Relaxed structures: P21/m Bi2In4S9(100) on I4/mmm Bi2O2Se(103)

1 cell of Bi2In4S9(100) on 2 of Bi2O2Se(103), with [010] along [010]; the film is strained by +4.0% and −1.0% in the plane and −0.4% along its normal. The learned potential PET-MAD placed the film on the substrate, for up to three pairs of terminations. DFT then relaxed up to 6 Å on each side of the interface, with the rest of the substrate held and the rest of the film rigid, and the same atoms of each slab alone.

The interface (40 Bi, 16 In, 32 O, 36 S and 16 Se atoms), relaxed in r2SCAN+rVV10:
140
Lattice="3.8845 0 0 0 16.8887 0 0 0 60.48" pbc="T T F"
O 1.914 6.685 6.839
O 3.856 15.13 6.839
Bi 1.919 4.446 7.368
Bi 3.861 12.89 7.368
Se 3.872 1.992 7.633
Se 1.93 10.436 7.633
Bi 3.804 7.522 7.672
Bi 1.862 15.966 7.672
O 3.864 5.377 8.177
O 1.922 13.822 8.177
O 1.933 4.138 9.563
O 3.875 12.583 9.563
Bi 1.938 1.848 9.966
Bi 3.88 10.293 9.966
Se 1.968 7.634 10.196
Se 0.026 16.078 10.196
Bi 3.873 4.982 10.516
Bi 1.931 13.427 10.516
O 3.877 2.798 10.984
O 1.934 11.242 10.984
O 1.942 1.405 12.348
O 0 9.85 12.348
Bi 0 7.597 12.883
Bi 1.942 16.041 12.883
Se 1.942 4.957 13.051
Se 0 13.402 13.051
Bi 0 2.318 13.218
Bi 1.942 10.763 13.218
O 0 0.065 13.754
O 1.942 8.509 13.754
O 0 7.169 15.16
O 1.942 15.614 15.16
Bi 0 4.916 15.695
Bi 1.942 13.361 15.695
Se 1.942 2.277 15.862
Se 0 10.721 15.862
Bi 1.942 8.082 16.03
Bi 0 16.527 16.03
O 1.942 5.829 16.565
O 0 14.274 16.565
O 0 4.489 17.971
O 1.942 12.933 17.971
Bi 0 2.236 18.507
Bi 1.942 10.68 18.507
Se 0 8.041 18.674
Se 1.942 16.485 18.674
Bi 1.942 5.402 18.841
Bi 0 13.846 18.841
O 1.942 3.149 19.377
O 0 11.593 19.377
O 0 1.809 20.783
O 1.942 10.253 20.783
Bi 1.942 8 21.318
Bi 0 16.444 21.318
Se 0 5.361 21.486
Se 1.942 13.805 21.486
Bi 1.942 2.721 21.653
Bi 0 11.166 21.653
O 1.942 0.469 22.188
O 0 8.913 22.188
O 1.93 7.483 23.569
O 0.032 16.032 23.587
Bi 1.944 5.304 24.106
Bi 0.084 13.836 24.101
Se 0.01 2.603 24.274
Se 1.827 11.114 24.398
Bi 1.979 0.148 24.451
Bi 0.013 8.438 24.549
O 3.884 6.144 25.025
O 1.997 14.657 25.011
O 1.948 4.922 26.443
O 0.091 13.349 26.387
Se 1.911 8.303 26.915
Bi 0.306 11.164 26.909
Se 0.054 16.794 26.924
Bi 1.967 2.76 27.166
Bi 0.018 5.874 27.219
Bi 2.045 14.211 27.225
O 0.024 3.643 27.825
O 2.054 12.042 27.762
In 0.068 0.298 29.496
S 2.006 1.754 29.895
S 0.152 14.702 29.962
In 2.091 14.471 31.618
S 2.155 12.07 32.109
S 2.207 16.505 32.821
S 0.25 9.114 33.577
In 0.223 11.744 33.769
S 0.264 13.905 35.123
In 2.21 15.557 35.101
Bi 2.203 2.923 35.232
Bi 2.195 8.649 35.371
S 0.261 4.761 35.502
S 0.262 0.685 35.59
S 2.196 11.193 35.677
S 0.258 9.117 37.637
S 2.198 2.773 37.791
S 2.201 15.442 37.751
Bi 0.256 11.698 37.897
Bi 0.26 0.339 38.161
In 0.256 4.666 38.161
S 2.199 6.317 38.28
In 2.203 8.516 39.544
S 2.201 11.188 39.673
S 0.259 4.052 40.689
S 2.2 0.616 40.793
S 0.258 14.158 40.804
S 0.26 8.306 41.21
In 2.201 2.889 42.089
In 2.2 13.318 42.087
In 0.26 6.087 42.265
In 0.258 16.522 42.257
S 2.202 11.097 43.134
S 2.201 5.24 43.546
S 0.258 1.9 43.555
S 2.201 15.356 43.656
S 0.259 8.21 44.674
In 0.259 10.877 44.799
S 0.26 13.085 46.054
Bi 2.203 2.173 46.204
In 2.203 14.734 46.178
Bi 2.204 7.714 46.459
S 0.259 3.965 46.592
S 0.262 16.63 46.576
S 2.2 10.294 46.706
S 0.258 8.188 48.663
S 2.203 1.86 48.78
S 2.201 14.64 48.853
Bi 0.253 10.727 48.983
Bi 0.261 16.455 49.139
In 0.26 3.866 49.21
S 2.201 5.497 49.222
In 2.201 7.628 50.608
S 2.197 10.248 50.764
S 0.26 2.989 51.551
S 0.258 7.334 52.258
In 0.262 4.999 53
In 2.2 1.981 53.417
S 0.259 0.659 54.04
S 2.204 4.388 54.423

The strained slab of P21/m Bi2In4S9(100) alone (8 Bi, 16 In and 36 S atoms), relaxed in r2SCAN+rVV10:
60
Lattice="3.8845 0 0 0 16.8887 0 0 0 38.4" pbc="T T F"
S 0.804 14.764 6.943
S 2.66 1.623 7.352
In 0.725 0.288 7.933
In 2.746 14.16 8.372
S 2.79 11.819 9.112
S 2.798 16.162 9.831
S 0.874 8.888 10.593
In 0.853 11.511 10.758
S 0.901 13.65 12.145
Bi 2.824 2.679 12.246
In 2.852 15.275 12.162
Bi 2.818 8.418 12.374
S 0.879 4.503 12.528
S 0.881 0.408 12.603
S 2.821 10.955 12.699
S 0.88 8.853 14.661
S 2.82 2.509 14.815
S 2.823 15.178 14.775
Bi 0.878 11.434 14.921
Bi 0.882 0.075 15.185
In 0.878 4.403 15.186
S 2.821 6.054 15.304
In 2.825 8.253 16.569
S 2.823 10.924 16.697
S 0.881 3.788 17.713
S 2.822 0.352 17.817
S 0.881 13.894 17.829
S 0.882 8.042 18.234
In 2.823 2.625 19.114
In 2.822 13.055 19.112
In 0.882 5.824 19.29
In 0.88 16.258 19.281
S 2.824 10.833 20.158
S 0.88 1.637 20.58
S 2.824 4.976 20.57
S 2.823 15.093 20.681
S 0.881 7.947 21.698
In 0.881 10.613 21.824
S 0.882 12.821 23.078
Bi 2.825 1.91 23.228
In 2.825 14.471 23.202
Bi 2.826 7.45 23.483
S 0.881 3.702 23.617
S 0.884 16.366 23.6
S 2.822 10.03 23.73
S 0.88 7.924 25.688
S 2.825 1.597 25.804
S 2.823 14.376 25.877
Bi 0.875 10.464 26.007
In 0.882 3.603 26.235
S 2.823 5.233 26.246
Bi 0.883 16.191 26.163
In 2.823 7.365 27.632
S 2.819 9.985 27.788
S 0.882 2.725 28.575
S 0.88 7.071 29.282
In 0.884 4.735 30.024
In 2.822 1.717 30.442
S 0.881 0.396 31.064
S 2.826 4.125 31.447
